Relaxed crystal structures

Ba2Mg6Ge3 (P-62m), relaxed in r2SCAN:
{"group": "P-62m", "cell": {"a": 8.492, "c": 4.625}, "sites": [["Ba", "2c", "1/3", "2/3", 0], ["Mg", "3f", 0.2025, 0, 0], ["Mg", "3g", 0.7048, 0, 0.5], ["Ge", "3g", 0.3666, 0, 0.5]]}

Ba4GaGe3 (Pmm2), relaxed in r2SCAN:
{"group": "Pmm2", "cell": {"a": 4.346, "b": 5.048, "c": 12.286}, "sites": [["Ba", "1a", 0, 0, 0], ["Ba", "1b", 0, 0.5, 0.491], ["Ba", "1c", 0.5, 0, 0.2696], ["Ba", "1d", 0.5, 0.5, 0.7711], ["Ga", "1a", 0, 0, 0.6929], ["Ge", "1b", 0, 0.5, 0.1965], ["Ge", "1c", 0.5, 0, 0.5682], ["Ge", "1d", 0.5, 0.5, 0.0719]]}

BaMg4Ge3 (P4/mmm), relaxed in r2SCAN:
{"group": "P4/mmm", "cell": {"a": 4.63, "c": 8.714}, "sites": [["Ba", "1a", 0, 0, 0], ["Mg", "4i", 0, 0.5, 0.3188], ["Ge", "1b", 0, 0, 0.5], ["Ge", "2h", 0.5, 0.5, 0.1484]]}

Li3BaGe2 (C2/m), relaxed in r2SCAN:
{"group": "C2/m", "cell": {"a": 13.227, "b": 4.536, "c": 9.416, "beta": 115.67}, "sites": [["Li", "4i", 0.0565, 0, 0.3993], ["Li", "4i", 0.2597, 0, 0.4248], ["Li", "4i", 0.419, 0, 0.3317], ["Ba", "4i", 0.127, 0, 0.0137], ["Ge", "4i", 0.2058, 0, 0.7135], ["Ge", "4i", 0.4023, 0, 0.7342]]}

BaNi5Ge3 (Cmcm), relaxed in r2SCAN:
{"group": "Cmcm", "cell": {"a": 3.776, "b": 12.23, "c": 12.09}, "sites": [["Ba", "4c", 0, 0.1684, 0.25], ["Ni", "4a", 0, 0, 0], ["Ni", "8f", 0, 0.1915, 0.5629], ["Ni", "8f", 0, 0.4494, 0.1434], ["Ge", "4c", 0, 0.8963, 0.25], ["Ge", "8f", 0, 0.3801, 0.5358]]}
